Relaxed structures from a DFT study of Mg substituting for Cu at the (101)[010] symmetric tilt grain boundary in θ-CuAl2

They can include metastable forms and reference structures, such as a clean host or a free molecule. Learned potentials proposed many of the starting structures, and made any amorphous part.

A periodic cell (Al64Cu31Mg), relaxed in r2SCAN:
96
Lattice="12.0028 0 0 0 12.0028 0 0 0 9.5995" pbc="T T T"
Cu 6.004 -0.001 1.198
Cu 3.019 3.018 1.198
Cu 8.986 3.019 1.198
Cu 0.003 6 1.197
Cu 6.004 6 1.198
Cu 3.018 8.985 1.197
Cu 8.985 8.985 1.197
Mg 0.001 11.997 1.198
Al 3.972 0.975 2.398
Al 6.957 2.043 2.402
Al 5.063 3.962 2.4
Al 11.028 3.969 2.4
Al 2.046 5.049 2.404
Al 8.04 5.062 2.401
Al 3.964 6.939 2.397
Al 9.96 6.952 2.402
Al 0.979 8.031 2.398
Al 6.942 8.039 2.398
Al 5.05 9.96 2.401
Al 8.036 11.029 2.399
Al 9.845 1.002 2.487
Al 1.003 2.158 2.483
Al 11.002 9.838 2.487
Al 2.166 11.003 2.486
Cu 6.003 0 3.601
Cu 3.041 3.013 3.609
Cu 8.99 3.039 3.61
Cu 0 6 3.601
Cu 6.001 6.002 3.601
Cu 3.018 8.962 3.608
Cu 8.964 8.987 3.609
Cu 0.002 12.001 3.6
Al 2.057 0.952 4.804
Al 8.047 0.963 4.802
Al 5.061 2.049 4.804
Al 11.051 2.054 4.806
Al 0.964 3.956 4.801
Al 6.953 3.962 4.798
Al 3.966 5.048 4.799
Al 9.957 5.057 4.804
Al 2.049 6.944 4.803
Al 8.04 6.951 4.799
Al 5.054 8.04 4.799
Al 11.041 8.043 4.802
Al 0.954 9.944 4.803
Al 6.944 9.952 4.803
Al 3.962 11.04 4.802
Al 9.949 11.05 4.804
Cu 3.01 3.007 5.998
Cu 8.996 3.008 5.999
Cu 0.002 6 5.997
Cu 6.003 6 5.997
Cu 3.009 8.994 5.996
Cu 8.995 8.994 5.997
Cu 0.002 12.001 5.998
Cu 6.004 12.002 5.997
Al 3.959 0.96 7.192
Al 9.948 0.951 7.191
Al 6.947 2.047 7.191
Al 0.956 2.054 7.191
Al 5.053 3.96 7.195
Al 11.042 3.957 7.194
Al 2.05 5.057 7.191
Al 8.042 5.051 7.197
Al 9.956 6.943 7.19
Al 3.964 6.95 7.196
Al 0.965 8.043 7.191
Al 6.953 8.038 7.195
Al 11.05 9.947 7.191
Al 5.059 9.955 7.191
Al 8.046 11.041 7.194
Al 2.059 11.05 7.19
Cu 0.002 0 8.395
Cu 6.002 0 8.393
Cu 3.018 3.038 8.385
Cu 8.966 3.013 8.386
Cu 0.001 6.001 8.393
Cu 6.003 6 8.394
Cu 3.042 8.986 8.385
Cu 8.989 8.962 8.385
Al 2.159 1.002 9.513
Al 11.005 2.16 9.512
Al 1.002 9.837 9.505
Al 9.841 11.002 9.507
Al 8.032 0.976 9.597
Al 5.051 2.042 9.593
Al 0.977 3.968 9.593
Al 6.942 3.962 9.597
Al 9.962 5.048 9.591
Al 3.966 5.061 9.595
Al 8.04 6.94 9.596
Al 2.046 6.953 9.591
Al 5.064 8.039 9.596
Al 11.027 8.033 9.595
Al 6.955 9.959 9.591
Al 3.971 11.027 9.596

A periodic cell (Al112Cu55Mg), relaxed in r2SCAN with the first 28 atoms held:
168
Lattice="9.0021 -3.8423 0 6.0014 7.6847 0 0 0 26.5595" pbc="T T T"
Cu 6.043 -1.487 0
Al 4.078 0.1 0
Al 10.079 0.101 0
Al 1.006 0.968 0
Al 7.007 0.969 0
Cu 3.042 2.355 0
Cu 9.043 2.356 0
Al 7.079 3.943 0
Al 13.08 3.943 0
Al 4.006 4.811 0
Al 10.007 4.811 0
Cu 6.042 6.198 0
Al 8.067 -1.391 1.569
Al 5.066 2.451 1.569
Al 11.068 2.452 1.569
Al 8.067 6.294 1.569
Cu 8.968 -3.787 1.955
Cu 5.968 0.055 1.955
Cu 11.969 0.055 1.955
Cu 8.968 3.897 1.955
Cu 8.968 -3.787 24.604
Cu 5.968 0.055 24.604
Cu 11.969 0.055 24.604
Cu 8.968 3.897 24.604
Al 8.067 -1.391 24.991
Al 5.066 2.451 24.991
Al 11.068 2.452 24.991
Al 8.067 6.294 24.991
Al 2.11 1.586 2.361
Al 8.11 1.587 2.364
Al 5.114 5.425 2.357
Al 11.111 5.43 2.357
Al 3.979 0.084 3.5
Al 9.982 0.086 3.503
Al 6.978 3.923 3.506
Al 12.982 3.925 3.487
Cu 9.02 -2.251 3.806
Cu 6.018 1.595 3.805
Cu 12.024 1.584 3.802
Cu 9.014 5.43 3.806
Al 6.987 -0.745 4.165
Al 3.98 3.084 4.171
Al 9.978 3.083 4.165
Al 6.979 6.932 4.169
Al 11.075 5.436 5.329
Al 2.076 1.58 5.358
Al 8.071 1.589 5.368
Al 5.079 5.421 5.358
Cu 3.028 -0.766 5.687
Cu 9.045 -0.753 5.692
Cu 6.031 3.08 5.701
Cu 12.039 3.079 5.67
Al 8.106 -3.107 6.018
Al 5.072 0.744 6.021
Al 11.095 0.736 6.034
Al 8.078 4.579 6.041
Al 6.997 -0.726 7.188
Al 3.998 3.08 7.236
Al 9.983 3.086 7.192
Al 7.001 6.916 7.234
Cu 12.081 4.627 7.494
Cu 3.051 0.727 7.565
Cu 9.06 0.758 7.578
Cu 6.046 4.58 7.578
Al 4.004 -1.618 7.885
Al 10.01 -1.605 7.887
Al 7.031 2.249 7.936
Al 13.014 2.239 7.876
Al 8.083 -3.092 9.081
Al 11.115 0.736 9.089
Al 5.107 0.754 9.089
Al 8.118 4.556 9.124
Cu 6.054 -1.573 9.431
Cu 3.053 2.228 9.448
Cu 9.104 2.251 9.535
Cu 6.045 6.072 9.464
Al 11.187 3.761 9.554
Al 2.05 -0.095 9.747
Al 8.068 -0.124 9.713
Al 5.128 3.701 9.78
Al 9.952 -1.685 10.856
Al 3.953 -1.513 10.874
Al 12.924 2.213 10.887
Al 7.017 2.183 10.957
Cu 3.108 3.748 11.332
Cu 5.999 7.63 11.333
Cu 6.07 -0.081 11.353
Al 7.105 5.402 11.632
Al 6.853 -2.529 11.697
Al 9.747 0.838 11.68
Al 3.942 1.349 11.691
Mg 9.616 3.538 11.7
Cu 11.8 1.547 13.21
Cu 8.936 -2.345 13.271
Al 11.055 -1.076 13.28
Al 5.048 -1.047 13.311
Cu 5.873 1.466 13.312
Al 13.903 2.938 13.298
Al 7.421 3.317 13.324
Cu 8.972 5.367 13.34
Al 1.891 -0.08 13.367
Al 7.834 -0.105 13.438
Al 4.763 3.776 13.404
Al 11.135 3.825 14.021
Al 9.812 1.338 14.823
Al 3.888 1.379 14.922
Al 7.065 -2.308 14.971
Al 6.918 5.362 14.964
Cu 2.971 3.8 15.249
Cu 8.924 3.77 15.234
Cu 5.965 -0.032 15.294
Cu 5.995 7.645 15.271
Al 3.864 -1.572 15.692
Al 9.888 -1.569 15.652
Al 6.887 2.224 15.692
Al 12.873 2.242 15.682
Al 1.99 -0.063 16.817
Al 8.005 -0.09 16.814
Al 4.997 3.748 16.802
Al 10.982 3.768 16.832
Cu 2.961 2.26 17.136
Cu 8.969 2.253 17.109
Cu 5.952 6.108 17.145
Cu 5.961 -1.575 17.151
Al 8.016 -3.076 17.509
Al 5.006 0.77 17.514
Al 10.997 0.759 17.459
Al 8.006 4.596 17.496
Al 3.92 -1.595 18.679
Al 9.935 -1.588 18.677
Al 12.917 2.241 18.676
Al 6.933 2.254 18.676
Cu 2.964 0.749 19.013
Cu 8.97 0.755 19
Cu 5.964 4.595 19.006
Cu 11.969 4.594 19.01
Al 3.931 3.092 19.344
Al 9.921 3.089 19.346
Al 6.93 -0.745 19.359
Al 6.927 6.937 19.359
Al 8.016 -3.092 20.538
Al 11.02 0.748 20.523
Al 5.015 0.751 20.538
Al 8.016 4.592 20.533
Cu 2.975 -0.753 20.884
Cu 8.981 -0.751 20.877
Cu 5.976 3.093 20.88
Cu 11.974 3.088 20.876
Al 2.02 1.595 21.211
Al 8.021 1.596 21.206
Al 5.02 5.437 21.208
Al 11.022 5.439 21.212
Al 6.942 -0.756 22.391
Al 3.942 3.083 22.395
Al 9.941 3.084 22.395
Al 6.94 6.926 22.394
Cu 8.984 -2.251 22.756
Cu 5.986 1.591 22.757
Cu 11.985 1.589 22.752
Cu 8.985 5.432 22.757
Al 3.956 0.079 23.071
Al 9.956 0.081 23.069
Al 6.951 3.924 23.073
Al 12.956 3.922 23.069
Al 2.091 1.589 24.197
Al 8.092 1.591 24.197
Al 5.089 5.433 24.198
Al 11.092 5.433 24.197

A periodic cell (Al112Cu55Mg), relaxed in r2SCAN with the first 28 atoms held:
168
Lattice="9.0021 -3.8423 0 6.0014 7.6847 0 0 0 26.5595" pbc="T T T"
Cu 6.043 -1.487 0
Al 4.078 0.1 0
Al 10.079 0.101 0
Al 1.006 0.968 0
Al 7.007 0.969 0
Cu 3.042 2.355 0
Cu 9.043 2.356 0
Al 7.079 3.943 0
Al 13.08 3.943 0
Al 4.006 4.811 0
Al 10.007 4.811 0
Cu 6.042 6.198 0
Al 8.067 -1.391 1.569
Al 5.066 2.451 1.569
Al 11.068 2.452 1.569
Al 8.067 6.294 1.569
Cu 8.968 -3.787 1.955
Cu 5.968 0.055 1.955
Cu 11.969 0.055 1.955
Cu 8.968 3.897 1.955
Cu 8.968 -3.787 24.604
Cu 5.968 0.055 24.604
Cu 11.969 0.055 24.604
Cu 8.968 3.897 24.604
Al 8.067 -1.391 24.991
Al 5.066 2.451 24.991
Al 11.068 2.452 24.991
Al 8.067 6.294 24.991
Al 2.099 1.589 2.364
Al 8.102 1.588 2.362
Al 5.1 5.432 2.36
Al 11.102 5.434 2.361
Al 3.968 0.084 3.495
Al 9.969 0.08 3.497
Al 6.967 3.925 3.492
Al 12.969 3.924 3.494
Cu 9.002 -2.252 3.809
Cu 6.004 1.591 3.804
Cu 12.004 1.586 3.803
Cu 9.001 5.433 3.801
Al 6.962 -0.755 4.169
Al 3.962 3.085 4.165
Al 9.959 3.085 4.163
Al 6.959 6.928 4.167
Al 2.053 1.589 5.349
Al 11.048 5.431 5.343
Al 8.049 1.591 5.356
Al 5.051 5.43 5.353
Cu 3.007 -0.759 5.683
Cu 9.012 -0.755 5.691
Cu 6.007 3.086 5.686
Cu 12.006 3.08 5.677
Al 8.057 -3.106 6.023
Al 5.052 0.746 6.02
Al 11.061 0.741 6.033
Al 8.05 4.589 6.022
Al 6.963 -0.744 7.203
Al 3.972 3.091 7.218
Al 9.95 3.087 7.192
Al 6.968 6.929 7.216
Cu 12.011 4.589 7.537
Cu 3.012 0.746 7.551
Cu 9.015 0.754 7.563
Cu 6.017 4.59 7.561
Al 3.952 -1.603 7.888
Al 9.986 -1.592 7.884
Al 6.976 2.246 7.894
Al 12.97 2.238 7.88
Al 8.076 -3.082 9.038
Al 5.065 0.748 9.072
Al 11.052 0.744 9.093
Al 8.059 4.592 9.085
Cu 5.99 -1.573 9.398
Cu 3.046 2.246 9.428
Cu 6.01 6.09 9.446
Cu 9.01 2.242 9.46
Al 10.988 3.746 9.687
Al 2.044 -0.094 9.756
Al 8.052 -0.111 9.755
Al 5.076 3.731 9.753
Al 9.992 -1.593 10.822
Al 3.918 -1.57 10.944
Al 6.927 2.203 10.913
Al 12.898 2.221 10.86
Cu 6.055 -0.093 11.329
Cu 3.053 3.787 11.304
Cu 9.027 3.782 11.326
Cu 5.988 7.659 11.32
Al 6.663 -2.758 11.449
Al 3.912 1.353 11.661
Al 9.907 1.363 11.713
Al 7.005 5.312 11.652
Mg 8.662 -2.225 13.271
Al 5.305 -1.246 13.288
Al 11.081 -0.997 13.283
Al 1.905 -0.108 13.317
Al 7.869 0.319 13.346
Cu 5.815 1.506 13.281
Cu 11.942 1.467 13.281
Al 14.07 2.705 13.282
Al 7.804 3.082 13.284
Al 10.841 3.658 13.301
Al 4.898 3.751 13.322
Cu 9.002 5.364 13.288
Al 3.909 1.352 14.913
Al 9.926 1.383 14.873
Al 6.979 5.292 14.918
Al 6.679 -2.735 15.124
Cu 14.984 3.821 15.249
Cu 6.037 -0.081 15.255
Cu 3.043 3.791 15.271
Cu 9.017 3.792 15.252
Al 3.912 -1.562 15.627
Al 9.983 -1.583 15.732
Al 6.923 2.215 15.656
Al 12.893 2.232 15.702
Al 2.034 -0.085 16.805
Al 8.049 -0.104 16.804
Al 5.068 3.736 16.808
Al 10.987 3.752 16.873
Cu 3.036 2.252 17.141
Cu 9.005 2.251 17.115
Cu 6.005 6.096 17.123
Cu 5.987 -1.567 17.176
Al 8.071 -3.076 17.533
Al 11.045 0.75 17.479
Al 5.055 0.757 17.501
Al 8.051 4.6 17.486
Al 3.953 -1.596 18.682
Al 9.984 -1.585 18.68
Al 12.967 2.244 18.686
Al 6.971 2.252 18.674
Cu 3.005 0.748 19.013
Cu 9.008 0.756 19.002
Cu 6.009 4.593 19.003
Cu 12.006 4.589 19.03
Al 6.964 -0.744 19.365
Al 3.97 3.094 19.35
Al 9.952 3.09 19.375
Al 6.965 6.933 19.351
Al 8.051 -3.104 20.543
Al 5.046 0.749 20.543
Al 11.053 0.745 20.533
Al 8.043 4.591 20.539
Cu 3.005 -0.755 20.882
Cu 9.01 -0.752 20.874
Cu 6.005 3.089 20.879
Cu 12.004 3.082 20.889
Al 2.045 1.59 21.212
Al 8.042 1.591 21.208
Al 5.046 5.43 21.212
Al 11.044 5.43 21.222
Al 6.963 -0.752 22.392
Al 3.963 3.087 22.396
Al 9.959 3.085 22.398
Al 6.957 6.928 22.392
Cu 9 -2.251 22.754
Cu 6.001 1.592 22.758
Cu 12.001 1.587 22.76
Cu 8.997 5.434 22.76
Al 3.966 0.084 23.071
Al 9.965 0.082 23.069
Al 6.963 3.924 23.073
Al 12.968 3.922 23.072
Al 2.097 1.589 24.199
Al 8.1 1.586 24.2
Al 5.1 5.429 24.202
Al 11.101 5.431 24.2

A slab (Al112Cu55Mg), relaxed in r2SCAN with the first 28 atoms held:
168
Lattice="9.0021 -3.8423 0 6.0014 7.6847 0 0 0 38.04" pbc="T T F"
Cu 5.957 0.001 16.125
Cu 11.958 0.001 16.125
Cu 8.958 3.843 16.125
Cu 14.96 3.843 16.125
Al 8.061 -1.443 16.526
Al 5.061 2.399 16.526
Al 11.062 2.399 16.526
Al 8.061 6.241 16.526
Cu 6.03 -1.553 18.077
Al 4.078 0.04 18.078
Al 10.079 0.041 18.078
Al 1.004 0.894 18.084
Al 7.005 0.895 18.084
Cu 3.03 2.289 18.077
Cu 9.031 2.29 18.077
Al 7.079 3.883 18.078
Al 13.08 3.883 18.078
Al 4.005 4.737 18.084
Al 10.006 4.737 18.084
Cu 6.03 6.132 18.077
Al 8.042 -1.456 19.645
Al 5.041 2.386 19.645
Al 11.043 2.386 19.645
Al 8.042 6.228 19.645
Cu 5.951 -0.002 20.035
Cu 11.953 -0.001 20.035
Cu 8.952 3.841 20.035
Cu 14.954 3.84 20.035
Mg 9.227 3.678 6.063
Al 7.313 5.731 6.422
Al 6.651 -2.627 6.521
Al 9.733 0.987 6.474
Al 4.287 1.654 6.499
Cu 2.963 3.766 6.728
Cu 14.837 3.849 6.738
Cu 5.998 -0.112 6.767
Al 9.95 -1.65 7.076
Al 12.874 2.234 7.112
Al 3.995 -1.475 7.164
Al 6.946 2.144 7.214
Al 1.944 -0.057 8.293
Al 5.005 3.746 8.253
Al 8.015 -0.164 8.357
Al 10.987 3.756 8.415
Cu 2.982 2.216 8.636
Cu 9.014 2.249 8.599
Cu 5.974 6.055 8.591
Cu 5.983 -1.598 8.733
Al 8.002 4.519 8.86
Al 7.999 -3.121 8.992
Al 5.024 0.703 9.038
Al 11.023 0.734 8.951
Al 9.949 -1.621 10.16
Al 6.989 2.212 10.163
Al 12.947 2.205 10.161
Al 9.922 6.005 10.186
Cu 2.962 0.683 10.51
Cu 9.003 0.715 10.532
Cu 5.984 4.534 10.482
Cu 11.995 4.549 10.582
Al 3.936 3.042 10.834
Al 6.928 6.87 10.826
Al 6.953 -0.787 10.901
Al 9.943 3.037 10.874
Al 5.011 0.695 12.048
Al 11.043 0.687 12.047
Al 8.025 4.53 12.023
Al 8.047 -3.159 12.052
Cu 2.975 -0.812 12.387
Cu 8.994 -0.805 12.395
Cu 5.986 3.037 12.373
Cu 11.99 3.024 12.407
Al 2.025 1.535 12.713
Al 8.029 1.545 12.723
Al 5.027 5.373 12.699
Al 11.024 5.386 12.746
Al 6.947 -0.805 13.915
Al 3.944 3.03 13.903
Al 9.945 3.029 13.919
Al 6.937 6.87 13.907
Cu 8.985 -2.308 14.268
Cu 5.981 1.539 14.265
Cu 11.991 1.53 14.274
Cu 8.976 5.377 14.267
Al 3.949 0.023 14.585
Al 9.956 0.025 14.59
Al 6.953 3.864 14.577
Al 12.957 3.864 14.594
Al 2.081 1.534 15.719
Al 8.083 1.534 15.717
Al 5.087 5.374 15.72
Al 11.084 5.376 15.715
Al 2.077 1.534 20.448
Al 8.083 1.533 20.449
Al 5.079 5.376 20.449
Al 11.083 5.376 20.449
Al 3.945 0.03 21.573
Al 9.949 0.029 21.575
Al 6.946 3.873 21.573
Al 12.949 3.871 21.575
Cu 8.985 -2.309 21.894
Cu 5.984 1.534 21.892
Cu 11.986 1.534 21.895
Cu 8.986 5.376 21.894
Al 6.945 -0.811 22.249
Al 3.945 3.031 22.249
Al 9.946 3.031 22.249
Al 6.946 6.873 22.248
Al 2.038 1.533 23.432
Al 8.039 1.532 23.432
Al 5.039 5.376 23.432
Al 11.04 5.375 23.433
Cu 2.99 -0.813 23.774
Cu 8.992 -0.814 23.775
Cu 5.992 3.029 23.773
Cu 11.993 3.029 23.775
Al 8.039 -3.156 24.121
Al 5.038 0.687 24.12
Al 11.04 0.686 24.121
Al 8.038 4.529 24.12
Al 6.953 -0.808 25.309
Al 3.954 3.035 25.31
Al 9.954 3.035 25.309
Al 6.954 6.877 25.31
Cu 2.992 0.691 25.637
Cu 8.993 0.69 25.638
Cu 5.992 4.533 25.637
Cu 11.994 4.533 25.638
Al 3.957 -1.652 25.985
Al 9.958 -1.653 25.986
Al 6.957 2.19 25.985
Al 12.959 2.19 25.986
Al 8.045 -3.146 27.166
Al 5.044 0.697 27.165
Al 11.046 0.696 27.166
Al 8.045 4.539 27.165
Cu 6.007 -1.654 27.506
Cu 3.006 2.188 27.506
Cu 9.008 2.188 27.505
Cu 6.008 6.03 27.506
Al 2.039 -0.154 27.848
Al 8.04 -0.154 27.848
Al 5.04 3.688 27.848
Al 11.04 3.689 27.848
Al 3.98 -1.652 29.032
Al 9.981 -1.653 29.031
Al 6.981 2.19 29.032
Al 12.981 2.188 29.03
Cu 5.995 -0.123 29.37
Cu 2.995 3.718 29.371
Cu 8.996 3.719 29.37
Cu 5.995 7.561 29.371
Al 6.978 -2.429 29.73
Al 3.978 1.414 29.73
Al 9.979 1.413 29.73
Al 6.979 5.257 29.731
Al 2 -0.078 30.883
Al 8.001 -0.081 30.882
Al 5 3.764 30.884
Al 11.001 3.762 30.882
Cu 9.023 -2.378 31.266
Cu 6.024 1.466 31.266
Cu 12.023 1.464 31.265
Cu 9.024 5.308 31.266
Al 4.678 -0.599 31.532
Al 10.681 -0.604 31.531
Al 7.679 3.243 31.532
Al 13.68 3.239 31.53

A slab (Al112Cu55Mg), relaxed in r2SCAN with the first 28 atoms held:
168
Lattice="9.0021 -3.8423 0 6.0014 7.6847 0 0 0 38.04" pbc="T T F"
Cu 5.957 0.001 16.125
Cu 11.958 0.001 16.125
Cu 8.958 3.843 16.125
Cu 14.96 3.843 16.125
Al 8.061 -1.443 16.526
Al 5.061 2.399 16.526
Al 11.062 2.399 16.526
Al 8.061 6.241 16.526
Cu 6.03 -1.553 18.077
Al 4.078 0.04 18.078
Al 10.079 0.041 18.078
Al 1.004 0.894 18.084
Al 7.005 0.895 18.084
Cu 3.03 2.289 18.077
Cu 9.031 2.29 18.077
Al 7.079 3.883 18.078
Al 13.08 3.883 18.078
Al 4.005 4.737 18.084
Al 10.006 4.737 18.084
Cu 6.03 6.132 18.077
Al 8.042 -1.456 19.645
Al 5.041 2.386 19.645
Al 11.043 2.386 19.645
Al 8.042 6.228 19.645
Cu 5.951 -0.002 20.035
Cu 11.953 -0.001 20.035
Cu 8.952 3.841 20.035
Cu 14.954 3.84 20.035
Al 7.332 -2.057 6.475
Al 4.322 1.73 6.506
Al 7.413 5.708 6.485
Al 10.238 1.557 6.623
Cu 5.985 -0.018 6.762
Cu 3.019 3.801 6.779
Cu 14.94 3.848 6.764
Al 10.014 -1.539 7.122
Al 3.962 -1.458 7.195
Al 6.981 2.243 7.243
Al 12.939 2.294 7.168
Al 8.045 -0.087 8.299
Al 1.942 -0.015 8.348
Al 5.033 3.787 8.284
Al 10.947 3.774 8.318
Cu 5.981 -1.628 8.633
Cu 9.009 2.245 8.611
Cu 6.001 6.081 8.631
Cu 3.012 2.227 8.669
Al 8.019 4.515 8.879
Al 7.997 -3.125 8.996
Al 5.035 0.701 9.026
Al 11.057 0.69 9.086
Al 3.947 -1.666 10.179
Al 9.954 -1.655 10.186
Al 6.988 2.216 10.171
Al 12.978 2.227 10.182
Cu 2.99 0.684 10.535
Cu 8.984 0.688 10.522
Cu 5.993 4.546 10.506
Cu 11.984 4.54 10.535
Al 6.952 -0.809 10.845
Al 9.946 3.04 10.845
Al 3.948 3.047 10.86
Al 6.939 6.886 10.864
Al 5.032 0.679 12.044
Al 8.036 4.525 12.025
Al 8.025 -3.153 12.05
Al 11.02 0.693 12.054
Cu 2.986 -0.816 12.397
Cu 8.985 -0.81 12.403
Cu 5.988 3.033 12.377
Cu 11.987 3.033 12.401
Al 2.022 1.536 12.718
Al 8.032 1.539 12.717
Al 5.027 5.379 12.709
Al 11.036 5.381 12.729
Al 6.942 -0.811 13.914
Al 3.944 3.029 13.907
Al 9.943 3.027 13.911
Al 6.941 6.873 13.905
Cu 8.984 -2.309 14.272
Cu 5.981 1.535 14.262
Cu 11.989 1.531 14.271
Cu 8.984 5.372 14.264
Al 3.95 0.02 14.592
Al 9.949 0.022 14.596
Al 6.954 3.86 14.578
Al 12.955 3.861 14.594
Al 2.085 1.532 15.721
Al 8.081 1.535 15.717
Al 5.09 5.369 15.718
Al 11.086 5.374 15.72
Al 2.077 1.534 20.451
Al 8.08 1.533 20.453
Al 5.079 5.375 20.451
Al 11.08 5.377 20.45
Al 3.945 0.028 21.578
Al 9.947 0.026 21.577
Al 6.945 3.869 21.579
Al 12.946 3.872 21.577
Cu 8.981 -2.309 21.894
Cu 5.98 1.533 21.895
Cu 11.981 1.535 21.891
Cu 8.98 5.377 21.891
Al 6.941 -0.812 22.246
Al 3.938 3.03 22.248
Al 9.94 3.032 22.247
Al 6.941 6.874 22.252
Al 2.032 1.534 23.438
Al 8.028 1.533 23.433
Al 5.027 5.374 23.44
Al 11.032 5.38 23.436
Cu 2.985 -0.814 23.776
Cu 8.985 -0.816 23.776
Cu 5.978 3.029 23.78
Cu 11.982 3.03 23.775
Al 8.031 -3.159 24.12
Al 5.029 0.686 24.126
Al 11.032 0.685 24.115
Al 8.025 4.532 24.118
Al 6.943 -0.811 25.31
Al 3.94 3.033 25.322
Al 9.942 3.038 25.3
Al 6.949 6.874 25.305
Cu 2.984 0.69 25.645
Cu 8.983 0.69 25.632
Cu 11.986 4.536 25.641
Cu 5.982 4.526 25.651
Al 3.949 -1.652 25.993
Al 9.952 -1.654 25.988
Al 6.943 2.185 25.984
Al 12.945 2.193 25.985
Al 11.046 0.687 27.141
Al 8.04 -3.146 27.159
Al 5.037 0.696 27.184
Al 8.039 4.536 27.171
Cu 6.003 -1.651 27.519
Cu 2.996 2.187 27.525
Cu 8.99 2.198 27.49
Cu 5.995 6.034 27.5
Al 8.033 -0.148 27.847
Al 11.024 3.69 27.837
Al 2.045 -0.162 27.854
Al 5.04 3.68 27.877
Al 9.963 -1.647 29.036
Al 12.968 2.196 29.044
Al 3.983 -1.65 29.052
Al 6.981 2.193 29.069
Cu 5.997 -0.119 29.398
Cu 2.98 3.723 29.397
Cu 8.974 3.705 29.395
Cu 6.01 7.556 29.366
Al 9.99 1.38 29.618
Al 7.029 -2.421 29.72
Al 3.969 1.405 29.739
Al 6.99 5.28 29.707
Al 11.073 3.8 30.77
Al 1.997 -0.09 30.921
Al 8.001 -0.105 30.881
Al 4.935 3.795 30.894
Cu 9.034 -2.398 31.28
Cu 6.008 1.471 31.297
Cu 11.969 1.493 31.332
Cu 9.056 5.291 31.291
Al 10.677 -0.622 31.549
Al 13.735 3.2 31.53
Al 4.664 -0.581 31.56
Al 7.46 3.423 31.577
Mg 9.593 1.907 32.464
